Relaxed point defects in Li2MgS2 (P-3m1)

Each is one defect in a periodic cell, named by the atoms that it adds and removes. Nearby atoms may have rearranged, and its site needn't be the most stable one. Unless it was free, the lattice is the bulk crystal's, which may come from another functional.

P in place of one S atom (Li28Mg14PS27, charge -1), relaxed in r2SCAN+rVV10:
70
Lattice="-7.6576 -6.6317 0 -9.572 3.3159 0 0 0 -12.5308" pbc="T T T"
S -3.869 0.01 -12.522
Mg -9.513 -5.556 -11.11
Mg -15.369 -2.247 -11.108
Mg -11.491 -2.213 -11.076
Mg -7.656 -2.219 -11.067
Mg -3.826 -2.214 -11.069
Mg -5.751 1.111 -11.065
Mg -9.573 1.172 -11.105
S -11.468 -4.428 -9.612
S -7.659 -4.389 -9.567
S -13.41 -1.116 -9.608
S -9.577 -1.095 -9.613
S -5.743 -1.104 -9.6
S -1.947 -1.119 -9.57
S -7.627 2.193 -9.566
Li -13.386 -3.322 -8.758
Li -9.576 -3.306 -8.757
Li -5.738 -3.316 -8.755
Li -11.496 -0.009 -8.759
Li -7.662 -0.009 -8.754
Li -3.836 0.004 -8.752
Li -9.573 3.313 -8.783
Li -11.482 -4.421 -7.141
Li -7.658 -4.415 -7.133
Li -13.403 -1.107 -7.141
Li -9.574 -1.101 -7.141
Li -5.744 -1.104 -7.138
Li -1.919 -1.106 -7.133
Li -7.654 2.209 -7.133
S -13.394 -3.318 -6.273
S -9.573 -3.31 -6.271
S -5.738 -3.311 -6.269
S -11.491 -0.004 -6.272
S -7.657 -0.006 -6.269
S -3.835 0.002 -6.268
S 0 0 -6.271
Li -9.575 -5.525 -5.408
Li -15.31 -2.21 -5.409
Li -11.486 -2.211 -5.403
Li -7.655 -2.215 -5.401
Li -3.826 -2.208 -5.401
Li -9.572 1.099 -5.408
Li -5.747 1.105 -5.4
Li -17.226 -3.314 -3.759
Li -13.396 -3.32 -3.788
Li -9.569 -3.305 -3.786
Li -5.731 -3.305 -3.784
Li -11.492 0.001 -3.787
Li -7.654 -0.01 -3.783
Li -3.84 0.005 -3.783
S -9.598 -5.509 -2.976
S -15.284 -2.193 -2.973
S -9.573 1.071 -2.971
S -11.491 -2.208 -2.939
S -7.649 -2.223 -2.933
S -3.817 -2.201 -2.932
S -5.759 1.109 -2.928
Mg -11.475 -4.425 -1.474
Mg -13.409 -1.104 -1.471
Mg -9.567 -1.103 -1.477
Mg -5.739 -1.107 -1.464
Mg -7.656 -4.484 -1.433
Mg -1.861 -1.065 -1.436
Mg -7.716 2.244 -1.433
S -13.358 -3.327 -0.021
S -9.582 -3.274 -0.002
S -5.72 -3.285 -0.002
S -11.505 -0.031 -0.019
S -7.647 -0.039 -0.004
P -0.008 0.001 -0.008

P in place of one S atom (Li28Mg14PS27, charge +1), loosely relaxed in r2SCAN+rVV10:
70
Lattice="-7.6576 -6.6317 0 -9.572 3.3159 0 0 0 -12.5308" pbc="T T T"
S -11.489 0.104 -12.518
P -7.664 -6.163 -12.053
Mg -7.655 -2.137 -11.194
Mg -9.925 -5.573 -11.088
Mg -14.958 -2.25 -11.105
Mg -11.432 -2.165 -11.067
Mg -3.835 -2.201 -11.047
Mg -5.798 1.079 -11.036
Mg -9.579 1.192 -11.015
S -7.648 -4.771 -10.15
S -11.524 -4.45 -9.584
S -5.791 -1.182 -9.607
S -13.347 -1.132 -9.588
S -9.536 -1.148 -9.607
S -1.993 -1.139 -9.553
S -7.602 2.166 -9.55
Li -9.581 -3.379 -8.809
Li -5.727 -3.399 -8.803
Li -9.58 3.221 -8.757
Li -13.394 -3.334 -8.678
Li -11.45 -0.017 -8.72
Li -7.655 -0.028 -8.711
Li -3.894 -0.046 -8.691
Li -11.491 -4.451 -7.108
Li -13.375 -1.122 -7.107
Li -9.562 -1.127 -7.129
Li -5.774 -1.136 -7.117
Li -1.942 -1.121 -7.113
Li -7.638 2.188 -7.103
Li -7.658 -4.482 -6.93
S -9.555 -3.355 -6.307
S -5.759 -3.36 -6.31
S -11.469 -0.011 -6.255
S -3.851 -0.022 -6.255
S -9.574 3.291 -6.261
S -13.386 -3.324 -6.245
S -7.672 -0.012 -6.235
Li -9.594 -5.564 -5.386
Li -15.294 -2.25 -5.381
Li -11.463 -2.216 -5.411
Li -7.66 -2.207 -5.397
Li -3.839 -2.239 -5.432
Li -9.573 1.11 -5.384
Li -5.753 1.093 -5.406
Li -7.653 -6.593 -3.754
Li -13.378 -3.289 -3.799
Li -9.561 -3.319 -3.778
Li -5.775 -3.335 -3.791
Li -11.465 0.032 -3.803
Li -7.681 0.032 -3.771
Li -3.826 0.003 -3.816
S -11.475 -2.173 -2.952
S -3.852 -2.217 -2.993
S -5.718 1.114 -2.964
S -9.566 -5.531 -2.873
S -15.313 -2.217 -2.868
S -7.667 -2.184 -2.924
S -9.581 1.199 -2.812
Mg -11.445 -4.376 -1.509
Mg -13.389 -1.051 -1.503
Mg -5.756 -1.09 -1.513
Mg -2.102 -1.138 -1.53
Mg -9.615 -1.049 -1.463
Mg -7.479 2.194 -1.533
Mg -7.646 -4.316 -1.397
S -13.307 -3.303 -0.042
S -9.627 -3.177 -0.029
S -5.66 -3.201 -0.025
S -3.914 0.021 -0.032
S -7.686 0.102 0

P in place of one S atom (Li28Mg14PS27, charge +3), relaxed in r2SCAN+rVV10:
70
Lattice="-7.6576 -6.6317 0 -9.572 3.3159 0 0 0 -12.5308" pbc="T T T"
S -3.814 -0.066 -12.501
P -1.751 -0.177 -11.87
Mg -3.954 -2.38 -11.112
Mg -11.541 -2.167 -11.088
Mg -7.538 -2.125 -11.061
Mg -9.498 0.764 -11.083
Mg -5.773 1.17 -11.019
Mg -15.127 -2.117 -10.934
Mg -9.532 -4.648 -10.835
S -1.87 -1.152 -9.927
S -7.748 2.244 -9.733
S -9.509 -1.175 -9.593
S -13.361 -1.073 -9.561
S -5.672 -1.065 -9.635
S -11.522 -4.323 -9.55
S -7.549 -4.335 -9.547
Li -7.673 -6.581 -8.766
Li -3.769 0.046 -8.781
Li -13.46 -3.298 -8.687
Li -5.68 -3.232 -8.651
Li -11.413 -0.087 -8.731
Li -7.615 0.012 -8.723
Li -9.54 -3.253 -8.534
Li -11.476 -4.4 -7.076
Li -7.619 -4.407 -7.068
Li -13.385 -1.105 -7.082
Li -9.514 -1.092 -7.069
Li -5.698 -1.087 -7.118
Li -7.67 2.218 -7.138
Li -1.883 -1.094 -6.979
S -17.219 -3.314 -6.287
S -13.409 -3.32 -6.275
S -5.715 -3.317 -6.255
S -11.446 0.01 -6.316
S -7.612 0.018 -6.292
S -3.775 0.002 -6.301
S -9.55 -3.315 -6.213
Li -9.535 -5.522 -5.397
Li -15.312 -2.233 -5.417
Li -11.484 -2.218 -5.441
Li -7.62 -2.197 -5.445
Li -3.817 -2.222 -5.444
Li -9.521 1.108 -5.43
Li -5.687 1.097 -5.449
Li -5.738 -3.385 -3.853
Li -11.451 -0.042 -3.883
Li -7.598 0.011 -3.87
Li -13.392 -3.332 -3.849
Li -9.578 -3.345 -3.817
Li -3.736 -0.044 -3.829
Li -9.56 3.3 -3.796
S -3.836 -2.287 -2.973
S -11.487 -2.228 -2.979
S -7.65 -2.191 -3.008
S -5.622 1.041 -2.955
S -9.512 1.101 -2.897
S -9.512 -5.585 -2.79
S -15.345 -2.275 -2.847
Mg -1.948 -1.38 -1.658
Mg -7.671 -4.247 -1.627
Mg -5.77 -1.222 -1.625
Mg -9.585 -1.081 -1.57
Mg -7.414 2.084 -1.625
Mg -11.452 -4.355 -1.539
Mg -13.382 -1.194 -1.526
S -9.573 -3.141 -0.116
S -7.57 0.022 -0.052
S -5.81 -3.417 -0.026
S -13.446 -3.347 -0.003
S -11.522 -0.103 -0.026

P in place of one S atom (Li28Mg14PS27, charge +2, atomic moments summing to 0.5 μB), loosely relaxed in r2SCAN+rVV10:
70
Lattice="-7.6576 -6.6317 0 -9.572 3.3159 0 0 0 -12.5308" pbc="T T T"
S -13.499 -3.353 -12.527
P -0.643 -0.365 -11.746
Mg -3.924 -2.24 -11.171
Mg -9.779 -5.119 -11.07
Mg -11.534 -2.177 -11.066
Mg -7.592 -2.24 -11.058
Mg -9.355 0.705 -11.102
Mg -5.753 1.092 -11.067
Mg -15.173 -2.13 -10.922
S -1.75 -1.004 -9.948
S -7.644 -4.39 -9.601
S -11.529 -4.345 -9.581
S -9.518 -1.168 -9.582
S -5.684 -1.101 -9.62
S -13.356 -1.03 -9.583
S -7.631 2.2 -9.621
Li -11.397 0.009 -8.776
Li -3.805 0.062 -8.791
Li -17.155 -3.277 -8.733
Li -13.422 -3.27 -8.696
Li -9.561 -3.329 -8.662
Li -5.735 -3.281 -8.696
Li -7.602 -0.015 -8.698
Li -11.485 -4.388 -7.098
Li -7.643 -4.401 -7.104
Li -13.382 -1.078 -7.113
Li -9.537 -1.102 -7.098
Li -5.71 -1.101 -7.122
Li -7.64 2.21 -7.117
Li -1.86 -1.073 -6.987
S -17.208 -3.304 -6.266
S -13.401 -3.292 -6.269
S -5.73 -3.315 -6.262
S -11.452 0.032 -6.309
S -7.632 0.01 -6.271
S -3.781 0.009 -6.321
S -9.565 -3.31 -6.249
Li -5.709 1.112 -5.454
Li -9.542 -5.504 -5.399
Li -15.315 -2.211 -5.405
Li -11.485 -2.193 -5.428
Li -7.641 -2.201 -5.432
Li -3.827 -2.213 -5.438
Li -9.536 1.117 -5.404
Li -13.414 -3.303 -3.835
Li -9.593 -3.316 -3.816
Li -5.761 -3.349 -3.826
Li -11.473 0.005 -3.822
Li -7.654 0.029 -3.84
Li -3.779 -0.014 -3.837
Li -0.009 -0.005 -3.778
S -11.508 -2.212 -2.958
S -7.667 -2.165 -2.994
S -3.861 -2.246 -2.97
S -5.691 1.087 -3.007
S -9.534 -5.549 -2.839
S -15.371 -2.256 -2.845
S -9.574 1.145 -2.839
Mg -7.688 -4.207 -1.61
Mg -7.47 2.077 -1.609
Mg -11.507 -4.424 -1.525
Mg -13.42 -1.17 -1.503
Mg -2.097 -1.214 -1.538
Mg -9.612 -1.096 -1.539
Mg -5.741 -1.119 -1.55
S -9.608 -3.237 -0.053
S -7.598 -0.052 -0.064
S -5.804 -3.414 -0.016
S -11.557 -0.073 -0.026
S -3.907 -0.016 -0.047
